Crystal record: BaAuPb3 (I4mm)

BaAuPb3 was modelled from BaAuIn3 (I4mm; itself a constructed crystal) by replacing In by Pb.

Our DFT code relaxed the cell in r2SCAN, with our DFT code's soft PAW datasets, plane waves to 500 eV, Gaussian smearing of 0.1 eV. A copy was also relaxed with the hybrid HSE06 (our DFT code), PBEsol (our DFT code) and the machine-learned potential PET-OMat-S.

Computing times, on virtual CPUs of a shared AMD EPYC server
Method | k-points | One run
r2SCAN (our DFT code) | 8×8×8 | 88 s on 1 CPU
r2SCAN (VASP) | 8×8×8 | not given
PBEsol (our DFT code) | 8×8×8 | 60 s on 1 CPU
r2SCAN+SOC (our DFT code) | 8×8×8 | 2.6 min on 1 CPU
MS0 (VASP) | 8×8×8 | not given
HSE06 (our DFT code) | 7×7×7 | 70 s on 6 CPUs
PET-OMat-S | n/a | under 1 s on 1 CPU
One run is the wall time to compute the 5-atom cell from scratch, at fixed geometry with those k-points, plus any analysis of its bands, orbitals and charges, which differs between methods.

HSE06 tends to make a metal's bands too wide and its moments too large, so a GGA is often nearer to measurement. The density of states is a broadened average over interpolated bands, and can be 20% or more from the value at the Fermi level itself.

The crystal is tetragonal, I4mm (No. 107), with a = 5.239 Å, c = 11.620 Å. Its sites are Pb 2a (0, 0, 0.3955), 4b (0, 1/2, 0.2416); Ba 2a (0, 0, 0.9938); Au 2a (0, 0, 0.6353).

Property | Method and value
Formation energy (eV/atom) | r2SCAN gives −0.482, HSE06 gives −0.427, PBEsol gives −0.389, PET-OMat-S gives −0.387
Volume per atom (Å³) | r2SCAN gives 31.90, HSE06 gives 31.86, PBEsol gives 30.90, PET-OMat-S gives 33.19
Bulk modulus (GPa) | HSE06 gives 43, PBEsol gives 47, PET-OMat-S gives 37
Density of states at E_F (states/eV per atom) | r2SCAN gives 0.34, HSE06 gives 0.34, PBEsol gives 0.37
Shear modulus (GPa) | PBEsol gives 10, PET-OMat-S gives 6
Debye temperature from elasticity (K) | PBEsol gives 105, PET-OMat-S gives 85
Highest phonon at Γ (cm⁻¹) | r2SCAN gives 121, HSE06 gives 122, PBEsol gives 127, PET-OMat-S gives 111

It has no band gap in r2SCAN. It has none in HSE06 either.

At 0 K, r2SCAN finds no imaginary vibration at the zone centre.